Relaxed surfaces of PtS (P42/m)

Miller indices refer to the conventional cell with roughly a = 6.5 Å, c = 6.6 Å. A slab's termination, or an adsorbate's site, needn't be the most stable one. Unless it was free, the lattice is the bulk crystal's, which may come from another functional.

A (111) slab (24 Pt and 24 S atoms), relaxed in r2SCAN+rVV10 with the first 21 atoms held:
48
Lattice="9.0856 0 0 4.5428 8.0105 0 0 0 25.3637" pbc="T T F"
Pt 9.086 1.64 10.77
Pt 5.781 3.554 10.899
S 5.055 5.767 10.86
S 8.573 5.772 10.852
Pt 10.065 7.59 10.855
S 6.809 1.474 11.278
Pt 6.814 7.004 11.706
S 11.362 4.524 12.134
Pt 3.304 2.443 12.512
S 0.513 0.225 12.56
S 4.03 0.231 12.552
Pt 9.086 4.357 12.641
Pt 12.649 6.418 12.557
S 6.809 3.943 12.978
Pt 6.814 1.711 13.577
S 11.362 7.489 14.175
Pt 9.086 7.075 14.512
Pt 1.238 0.978 14.641
S 4.03 3.196 14.593
S 9.598 3.191 14.601
Pt 5.522 5.014 14.597
S 5.05 0.32 7.118
S 8.623 0.361 7.098
Pt 9.989 2.228 7.355
S 11.274 4.092 7.503
Pt 10.234 6.175 7.453
Pt 6.779 1.668 7.891
S 6.839 7.064 8.314
Pt 3.585 0.973 8.79
S 5.021 2.852 8.796
S 8.485 2.856 8.847
Pt 7.895 5.097 8.828
Pt 4.584 7.017 8.928
S 11.434 6.545 9.31
Pt 11.404 4.317 9.831
S 2.28 2.071 10.409
S 6.806 6.912 14.987
Pt 11.351 4.405 15.534
S 6.862 1.954 15.929
Pt 12.491 7.91 16.115
Pt 4.555 1.679 16.213
S 3.999 5.75 16.193
Pt 8.085 3.907 16.255
S 9.594 5.699 16.367
S 2.315 1.356 16.736
Pt 6.809 7.108 17.222
Pt 4.71 4.138 17.527
S 6.774 4.889 17.885

A (201) slab (32 Pt and 32 S atoms), relaxed in r2SCAN+rVV10 with the first 23 atoms held:
64
Lattice="6.4245 0 0 0 14.6765 0 0 0 25.5156" pbc="T T F"
Pt 4.78 10.378 10.628
S 1.247 8.297 10.79
S 1.972 1.226 10.928
Pt 0 4.603 11.185
S 5.177 0.638 11.448
S 4.452 8.25 11.574
Pt 0 13.424 11.907
S 1.972 3.922 12.241
S 1.247 11.534 12.366
Pt 0 7.569 12.629
S 4.452 10.946 12.886
S 5.177 3.875 13.024
Pt 1.644 1.794 13.187
Pt 3.029 12.738 13.317
Pt 3.395 5.366 13.385
Pt 3.212 9.052 13.351
Pt 4.78 1.634 13.516
S 1.247 14.229 13.679
S 1.972 7.158 13.816
Pt 0 10.535 14.073
S 5.177 6.57 14.337
S 4.452 14.182 14.462
Pt 0 4.68 14.795
S 4.706 13.653 7.038
S 5.106 6.646 7.287
Pt 3.239 0.584 7.633
S 1.203 1.646 7.639
Pt 3.079 12.115 7.555
Pt 4.904 4.455 7.908
Pt 3.513 8.282 7.908
S 2.078 10.046 8.041
Pt 1.272 3.793 8.358
Pt 0.001 13.296 8.441
S 5.282 9.53 8.521
S 4.473 2.212 8.609
Pt 0.051 7.587 8.928
S 1.978 12.671 9.422
S 1.212 5.688 9.489
Pt 6.421 1.386 9.634
S 4.431 4.995 10.056
S 5.164 12.588 10.186
Pt 1.727 10.558 10.311
Pt 3.16 3.108 10.361
Pt 3.036 6.822 10.381
Pt 3.408 14.099 10.511
S 1.932 9.826 15.148
S 1.353 2.843 15.202
Pt 0.029 13.47 15.505
S 4.481 2.136 15.823
S 5.12 9.853 15.829
Pt 1.468 7.699 16.102
Pt 3.365 11.346 16.157
Pt 3.212 0.273 16.37
Pt 3.104 4.106 16.357
Pt 4.952 7.619 16.4
Pt 0.201 1.694 16.749
S 1.225 5.425 16.676
S 1.941 13.031 16.783
S 5.158 12.538 17.207
Pt 5.811 4.148 17.409
S 4.308 5.738 17.527
Pt 6.125 10.505 17.672
S 2.014 1.302 18.004
S 0.292 8.324 18.021

A (123) slab (48 Pt and 48 S atoms), relaxed in r2SCAN+rVV10:
96
Lattice="11.2285 0 0 -3.6758 13.8874 0 0 0 24.6619" pbc="T T F"
S 6.672 10.364 7.143
S 2.516 3.08 7.533
S 1.008 6.104 7.755
S -0.346 12.473 7.782
Pt 4.606 4.09 7.877
Pt 2.785 0.836 8.012
Pt 7.466 12.389 7.988
Pt 1.956 12.452 8.028
S 6.707 4.956 8.077
S 4.27 12.369 8.1
Pt 8.363 9.156 8.192
S 5.076 7.815 8.343
Pt 2.964 6.881 8.507
Pt 4.811 10.132 8.489
S 6.761 1.45 8.741
S 0.704 0.485 8.803
Pt 10.08 1.833 8.755
Pt -0.743 5.859 9.227
S -1.07 8.134 9.197
S -2.737 11.004 9.426
Pt 7.75 3.418 9.535
Pt 1.021 9.173 9.48
S -0.191 3.641 9.601
Pt 6.795 6.763 9.575
Pt 8.371 0.06 9.77
Pt 2.063 3.578 9.786
S 4.341 3.53 9.99
S 3.084 9.954 10.012
Pt -0.622 11.716 9.977
Pt 4.868 1.27 10.138
S 1.468 12.823 10.169
S 8.536 5.436 10.466
S 3.145 6.572 10.691
Pt 6.796 10.701 11.005
S 6.416 12.979 11.042
Pt 0.904 0.218 11.129
S 8.534 1.999 11.213
S 7.291 8.402 11.231
Pt -1.625 8.474 11.427
Pt 3.16 11.814 11.413
Pt 4.893 5.221 11.455
Pt 4.011 8.509 11.547
S 3.014 1.051 11.637
S 0.654 8.498 11.656
Pt -0.591 2.955 11.856
S 1.484 3.96 11.981
Pt 1.206 6.262 11.959
S 4.896 10.484 12.35
S -0.617 11.453 12.312
Pt 6.748 1.788 12.703
S 6.471 4.089 12.681
Pt 8.546 5.095 12.806
S 4.941 6.999 13.025
S 3.625 13.439 13.006
Pt 0.268 13.428 13.115
Pt 3.062 2.828 13.207
Pt 1.119 10.124 13.249
Pt 5.904 13.463 13.235
S -0.579 6.051 13.449
S -3.012 13.535 13.431
Pt 7.051 7.832 13.533
S -2.137 8.958 13.62
Pt -2.517 11.236 13.657
S 4.81 1.478 13.971
S -0.581 2.614 14.196
Pt 3.086 6.78 14.524
S 2.811 9.114 14.493
S 1.195 11.983 14.65
S 3.613 4.519 14.672
Pt 4.901 10.221 14.685
Pt 5.892 4.471 14.876
Pt -0.416 7.989 14.892
Pt 1.16 1.287 15.087
S 8.146 4.409 15.061
Pt 0.205 4.632 15.127
S 7.016 10.933 15.236
Pt 3.258 12.764 15.182
Pt 8.698 2.191 15.435
S 5.349 13.803 15.465
Pt 9.103 6.216 15.907
S 1.194 6.599 15.921
S 7.251 7.565 15.859
Pt 4.991 1.168 16.155
Pt -0.532 11.805 16.173
S 2.878 0.234 16.319
Pt 7.144 12.781 16.47
S 1.247 3.093 16.585
Pt 2.323 9.485 16.634
S 0.008 9.568 16.562
Pt 5.17 7.214 16.65
Pt 8.041 9.548 16.674
Pt 3.349 3.959 16.785
S 6.947 1.946 16.907
S 4.625 9.464 16.879
S 5.439 4.969 17.129
S -2.393 11.573 17.519

A (310) slab (48 Pt and 48 S atoms), relaxed in r2SCAN+rVV10:
96
Lattice="6.5978 0 0 0 20.3161 0 0 0 26.4097" pbc="T T F"
S 5.493 15.496 7.221
S 1.03 15.527 7.257
S 2.211 12.505 7.552
S 4.335 12.495 7.56
S 5.108 3.106 7.849
Pt 6.554 17.436 7.986
Pt 3.064 4.064 8.265
Pt 3.992 6.683 8.295
Pt 6.343 7.879 8.418
Pt 5.311 0.969 8.539
S 1.922 2.091 8.488
Pt 3.263 10.695 8.587
Pt 0.643 5.321 8.698
S 1.494 18.938 8.8
S 4.996 18.936 8.769
Pt 4.914 14.186 9.048
Pt 1.624 14.191 9.057
S 1.471 9.458 9.326
S 5.039 9.504 9.409
S 2.19 6.435 9.741
Pt 3.222 17.637 9.654
Pt 0.142 2.871 9.764
Pt 6.58 11.087 10.037
Pt 3.26 1.065 10.086
S 5.231 6.25 10.061
Pt 6.537 19.678 10.429
S 1.747 16.026 10.513
S 4.775 16.03 10.483
Pt 3.477 4.827 10.828
S 1.504 12.658 10.854
S 5.069 12.671 10.857
Pt 1.753 8.168 11.238
Pt 4.988 8.166 11.361
S 5.217 3.494 11.484
S 1.584 3.588 11.479
S 1.739 0.303 11.639
S 4.736 0.232 11.68
Pt 6.542 16.876 11.704
Pt 3.291 11.497 11.791
Pt 3.28 15.206 12.058
Pt 0.08 5.119 12.291
Pt 6.592 13.555 12.427
Pt 3.227 18.986 12.53
S 1.8 9.96 12.761
S 4.799 9.994 12.778
S 1.589 6.687 13.085
S 5.166 6.668 13.138
Pt 4.996 1.998 13.206
Pt 1.602 2.065 13.204
S 1.432 17.712 13.271
S 5.009 17.692 13.325
S 1.799 14.386 13.632
S 4.798 14.419 13.648
Pt 3.371 5.393 13.88
Pt 0.006 10.825 13.983
Pt 6.518 19.261 14.118
Pt 3.318 9.174 14.352
Pt 3.307 12.882 14.619
S 1.862 3.832 14.73
Pt 0.056 7.504 14.706
S 4.858 3.76 14.771
S 5.014 0.475 14.93
S 1.381 0.569 14.926
Pt 1.61 16.214 15.048
Pt 4.845 16.211 15.172
S 1.529 11.708 15.553
S 5.094 11.722 15.555
Pt 3.121 19.552 15.582
S 1.822 8.349 15.927
S 4.85 8.353 15.897
Pt 0.061 4.701 15.98
Pt 3.338 2.998 16.323
S 1.367 18.129 16.349
Pt 0.018 13.293 16.373
Pt 6.455 1.192 16.645
S 4.408 17.944 16.669
Pt 3.375 6.743 16.756
S 1.559 14.875 17
S 5.127 14.922 17.084
Pt 1.684 10.194 17.361
Pt 4.973 10.188 17.352
S 1.602 5.443 17.64
S 5.103 5.441 17.61
Pt 5.954 19.059 17.712
Pt 3.335 13.684 17.822
S 4.676 1.972 17.922
Pt 1.287 3.094 17.87
Pt 0.255 16.5 17.991
Pt 3.534 -0.001 18.145
Pt 2.606 17.696 18.114
Pt 0.044 6.943 18.424
S 1.49 0.957 18.561
S 2.263 11.884 18.85
S 4.387 11.874 18.857
S 1.105 8.883 19.189
S 5.568 8.853 19.152

A (310) slab (48 Pt and 48 S atoms), relaxed in r2SCAN+rVV10:
96
Lattice="6.5978 0 0 0 20.3161 0 0 0 26.4097" pbc="T T F"
S 1.025 15.613 7.318
S 5.492 15.593 7.297
S 2.182 12.568 7.583
S 4.305 12.555 7.621
S 4.994 3.527 7.663
Pt 6.595 17.545 8.033
Pt 2.798 4.154 8.212
Pt 5.192 1.361 8.32
Pt 3.566 6.785 8.301
Pt 6.044 7.768 8.398
S 1.928 2.067 8.52
Pt 3.21 10.75 8.632
Pt 0.162 5.076 8.738
S 1.575 19.023 8.784
S 5.064 19.137 8.769
Pt 4.913 14.248 9.103
Pt 1.632 14.257 9.093
S 1.414 9.454 9.292
S 4.97 9.54 9.423
S 1.827 6.291 9.703
Pt 3.296 17.739 9.685
Pt 0.175 2.634 9.9
S 4.971 6.281 9.921
Pt 6.545 11.095 10.036
Pt 3.343 1.13 10.07
Pt 0.044 19.834 10.394
S 1.823 16.098 10.53
S 4.84 16.11 10.527
Pt 3.327 4.773 10.766
S 1.487 12.671 10.863
S 5.059 12.696 10.894
Pt 1.625 8.126 11.202
Pt 4.896 8.146 11.337
S 5.132 3.481 11.453
S 1.514 3.557 11.53
S 1.852 0.309 11.64
S 4.817 0.273 11.656
Pt 0.03 16.914 11.741
Pt 3.27 11.489 11.793
Pt 3.332 15.259 12.082
Pt 6.586 5.091 12.274
Pt 0.006 13.575 12.452
Pt 3.323 19 12.537
S 1.772 9.923 12.717
S 4.765 9.968 12.779
S 5.071 6.634 13.096
S 1.49 6.662 13.054
Pt 1.67 2.039 13.213
Pt 4.928 2.024 13.197
S 1.527 17.745 13.313
S 5.107 17.718 13.356
S 1.833 14.411 13.631
S 4.826 14.456 13.693
Pt 3.275 5.38 13.873
Pt 6.592 10.805 13.957
Pt 0.012 19.289 14.136
Pt 3.266 9.12 14.328
Pt 3.328 12.89 14.616
Pt 6.568 7.465 14.669
S 1.781 3.791 14.754
S 4.746 3.754 14.77
S 5.084 0.506 14.88
S 1.466 0.583 14.956
Pt 1.702 16.233 15.073
Pt 4.973 16.254 15.208
S 1.539 11.683 15.515
S 5.11 11.708 15.547
Pt 3.271 19.606 15.644
S 1.758 8.27 15.883
S 4.775 8.281 15.88
Pt 6.554 4.545 16.016
Pt 3.255 2.933 16.34
Pt 0.053 13.285 16.374
Pt 6.423 1.43 16.509
S 1.626 18.098 16.489
Pt 3.301 6.64 16.725
S 4.771 18.088 16.707
S 1.628 14.84 16.987
S 5.184 14.925 17.117
Pt 1.684 10.131 17.306
Pt 4.965 10.123 17.317
S 1.533 5.242 17.64
S 5.023 5.356 17.625
Pt 6.436 19.304 17.672
Pt 3.388 13.63 17.778
S 4.67 1.996 17.89
Pt 0.554 16.611 18.011
Pt 1.406 2.703 18.09
Pt 3.032 17.594 18.109
Pt 3.8 20.225 18.198
Pt 0.003 6.835 18.377
S 1.604 0.536 18.746
S 2.293 11.824 18.789
S 4.416 11.811 18.827
S 1.106 8.787 19.113
S 5.573 8.766 19.092

A (301) slab (48 Pt and 48 S atoms), relaxed in r2SCAN+rVV10 with the first 35 atoms held:
96
Lattice="6.4245 0 0 0 20.81 0 0 0 26.3204" pbc="T T F"
S 1.247 6.613 11.056
S 1.972 17.016 11.063
Pt 1.644 11.616 11.184
Pt 4.78 11.503 11.532
S 4.452 6.103 11.653
S 5.177 16.506 11.659
Pt 3.029 7.937 11.831
Pt 0 2.723 11.867
S 1.247 9.464 11.982
S 1.972 19.867 11.988
Pt 3.212 4.292 12.376
Pt 0 14.697 12.376
S 4.452 9.527 12.764
S 5.177 19.93 12.771
Pt 3.395 0.647 12.922
Pt 0 5.861 12.886
S 1.972 2.481 13.1
S 1.247 12.889 13.093
Pt 1.644 17.891 13.221
Pt 4.78 17.778 13.569
S 5.177 1.971 13.696
S 4.452 12.378 13.69
Pt 0 8.999 13.904
Pt 3.029 14.213 13.868
S 1.972 5.333 14.025
S 1.247 15.74 14.019
Pt 0 0.163 14.413
Pt 3.212 10.568 14.413
S 5.177 5.395 14.808
S 4.452 15.802 14.801
Pt 0 12.137 14.922
Pt 3.395 6.922 14.958
S 1.972 8.757 15.137
S 1.247 19.164 15.13
Pt 1.644 3.357 15.258
S 4.764 14.288 7.506
S 5.973 4.46 7.605
S 1.157 16.993 7.734
Pt 5.117 19.587 7.796
Pt 3.138 15.839 7.937
Pt 0.202 2.363 8.237
S 1.336 7.625 8.271
Pt 3.325 12.704 8.298
Pt 1.292 19.201 8.271
Pt 5.961 11.692 8.422
S 4.827 7.379 8.588
S 4.451 17.575 8.608
S 1.843 10.93 8.917
Pt 0.125 14.227 8.946
Pt 3.112 8.883 8.959
S 1.213 0.48 9.066
Pt 1.212 5.432 9.125
Pt 4.795 5.291 9.5
S 4.99 10.141 9.617
Pt 6.394 16.966 9.746
S 4.466 20.72 9.654
Pt 3.047 1.712 9.82
S 1.268 3.265 9.966
S 2.046 13.616 10.003
Pt 6.379 8.378 10.17
Pt 3.193 18.808 10.225
S 4.491 3.282 10.708
S 5.181 13.653 10.788
Pt 3.427 15.179 10.908
Pt 6.414 20.55 10.919
Pt 4.752 3.196 15.652
S 5.142 8.247 15.664
S 4.458 18.653 15.761
Pt 0.033 15.211 15.925
Pt 2.984 20.492 15.88
S 1.218 1.223 16.027
S 1.94 11.61 16.078
Pt 0.013 6.481 16.606
Pt 3.209 16.878 16.565
S 4.347 1.215 16.806
S 5.145 11.653 16.802
Pt 3.385 13.223 16.888
Pt 0.082 18.648 17.037
S 1.38 4.683 17.181
S 1.961 15.01 17.243
Pt 1.603 9.583 17.283
Pt 5.192 9.461 17.601
Pt 3.263 5.964 17.823
S 5.191 14.516 17.761
Pt 6.246 0.516 17.945
S 4.534 3.897 17.898
S 1.555 7.486 18.189
S 2.044 18.043 18.22
Pt 0.381 3.103 18.359
Pt 3.044 2.116 18.51
S 5.043 7.256 18.466
Pt 6.19 12.569 18.496
Pt 3.249 19.905 18.779
S 5.422 19.3 18.969
S 0.384 10.44 19.143
S 1.607 0.544 19.369

A (213) slab (48 Pt and 48 S atoms), relaxed in r2SCAN+rVV10 with the first 40 atoms held:
96
Lattice="11.2285 0 0 3.6758 13.8874 0 0 0 26.6865" pbc="T T F"
S 10.476 7.391 11.237
S 5.031 6.337 11.284
Pt 8.756 12.423 11.608
Pt 3.109 2.149 11.697
S 12.072 13.731 11.677
S 10.468 10.842 11.919
S 9.226 4.408 11.957
Pt 5.916 4.378 12.134
Pt 11.53 4.378 12.134
Pt 12.575 7.969 12.064
Pt 10.485 0.788 12.204
S 2.605 4.349 12.311
S 5.039 11.802 12.349
Pt 8.723 6.607 12.57
S 3.435 8.913 12.591
Pt 6.752 10.221 12.66
S 1.355 1.366 13.031
S 6.8 2.42 12.983
Pt 5.08 7.452 13.354
S 8.397 8.76 13.423
Pt 3.109 11.065 13.444
S 6.793 5.871 13.665
S 9.226 13.324 13.703
Pt 8.9 2.997 13.81
Pt 5.916 13.295 13.88
Pt 11.53 13.295 13.88
Pt 10.485 9.704 13.951
S 12.592 6.831 14.095
S 13.834 13.265 14.057
Pt 5.047 1.636 14.317
S 10.988 3.942 14.337
Pt 3.076 5.25 14.406
S 6.8 11.336 14.73
S 12.584 10.282 14.777
Pt 1.404 2.481 15.101
S 4.721 3.789 15.17
Pt 10.661 6.094 15.19
S 3.117 0.899 15.411
S 5.55 8.353 15.45
Pt 8.9 11.914 15.556
S 12.236 12.853 7.13
Pt 13.991 11.398 7.686
S 8.425 2.449 7.902
S 4.458 9.96 8.15
Pt 10.438 12.25 8.437
S 1.581 0.523 8.478
Pt 9.538 0.534 8.611
Pt 3.878 0.469 8.726
S 6.137 0.475 8.802
S 8.678 7.728 8.873
Pt 6.472 10.859 8.941
Pt 1.195 2.568 9.436
Pt 10.24 6.117 9.41
S 8.664 11.289 9.565
S 14.101 12.508 9.567
Pt 8.712 3.478 9.921
S 12.116 4.846 9.888
S 10.408 1.941 10.14
Pt 6.857 7.204 10.145
S 12.839 9.353 10.163
Pt 3.92 9.273 10.339
Pt 9.628 9.333 10.338
Pt 5.018 12.945 10.309
S 5.021 2.908 10.554
Pt 2.887 5.848 10.634
S 6.197 9.3 10.553
Pt 6.704 1.299 10.917
Pt 12.42 11.571 10.867
S 7.103 13.876 10.869
Pt 6.809 4.721 15.704
Pt 2.202 8.325 15.68
Pt 7.863 8.374 15.657
S 8.98 1.818 15.874
S 10.185 8.324 15.856
Pt 5 10.546 16.034
S 10.948 12.834 16.121
Pt 10.634 0.193 16.262
S 8.936 5.185 16.442
S 3.135 6.353 16.458
Pt 6.979 1.181 16.659
Pt 12.724 11.484 16.662
S 4.799 12.624 16.993
Pt 5.316 6.807 17.091
S 1.994 3.324 17.217
S 3.097 9.9 17.195
Pt 4.304 3.156 17.364
Pt 9.765 3.283 17.422
Pt 6.697 13.815 17.418
S 6.591 3.26 17.53
Pt 12.551 5.397 17.574
S 7.317 7.731 17.847
S 10.669 1.347 18.325
Pt 9.002 6.291 18.331
Pt 1.606 1.762 18.781
S 10.751 4.839 18.912
S 3.965 1.477 18.979
